Relaxed surfaces of Re3H (R-3c)

Miller indices refer to the conventional cell with roughly a = 4.9 Å, c = 13.4 Å. A slab's termination, or an adsorbate's site, needn't be the most stable one. Unless it was free, the lattice is the bulk crystal's, which may come from another functional.

A (0001) slab (12 H and 36 Re atoms), relaxed in r2SCAN:
48
Lattice="4.873 0 0 0 8.4403 0 0 0 27.8791" pbc="T T F"
H 2.43 1.421 7.4
H 0.008 5.605 7.457
H 4.861 8.437 7.467
Re 4.046 1.442 8.428
Re 4.017 7.01 8.423
Re 1.648 8.42 8.427
Re 1.624 2.826 8.468
Re 4.057 4.196 8.465
Re 1.654 5.62 8.462
Re 3.256 0.021 10.498
Re 0.83 1.384 10.499
Re 3.224 2.803 10.524
Re 0.818 4.244 10.523
Re 3.268 5.605 10.523
Re 0.782 7.025 10.498
H 0.002 2.803 11.635
H 2.427 7.037 11.626
Re 1.649 0.015 12.869
Re 4.034 1.416 12.872
Re 1.624 2.781 12.874
Re 4.082 4.235 12.875
Re 1.597 5.639 12.872
Re 4.063 7.005 12.871
H 0 0 13.94
H 2.437 4.22 13.94
Re 0.81 1.435 15.008
Re 3.276 2.801 15.007
Re 0.791 4.206 15.004
Re 3.249 5.659 15.006
Re 0.839 7.024 15.008
Re 3.224 8.425 15.01
H 4.871 5.637 16.244
H 2.446 1.403 16.253
Re 4.091 1.416 17.381
Re 1.605 2.835 17.356
Re 4.055 4.196 17.356
Re 1.649 5.637 17.355
Re 4.043 7.057 17.38
Re 1.617 8.419 17.381
Re 3.219 2.82 19.417
Re 0.816 4.244 19.414
Re 3.249 5.614 19.411
Re 3.225 0.02 19.453
Re 0.856 1.43 19.456
Re 0.827 6.998 19.451
H 0.012 0.004 20.412
H 4.865 2.835 20.422
H 2.443 7.02 20.479

A (0001) slab (6 H and 18 Re atoms), relaxed in r2SCAN with the first 8 atoms held:
24
Lattice="4.873 0 0 -2.4365 4.2202 0 0 0 26.7659" pbc="T T F"
Re 0.799 1.43 11.713
Re -1.598 2.813 11.713
Re 0.799 4.197 11.713
H 2.437 1.407 12.826
Re 1.598 0 13.94
Re -0.799 1.384 13.94
Re 1.638 2.836 13.94
H 0 2.813 15.053
H 0 2.813 6.284
Re 3.253 0.009 7.316
Re 0.817 1.399 7.316
Re 3.239 2.813 7.316
Re -0.818 1.433 9.382
Re 1.604 2.796 9.382
Re -0.787 4.212 9.382
H 0 0 10.516
Re 3.261 0.022 16.27
Re 0.824 1.385 16.27
Re 3.224 2.814 16.27
Re -0.794 1.433 18.347
Re 1.592 2.816 18.347
Re -0.798 4.191 18.347
H 0 0 19.339
H 2.437 1.407 19.335
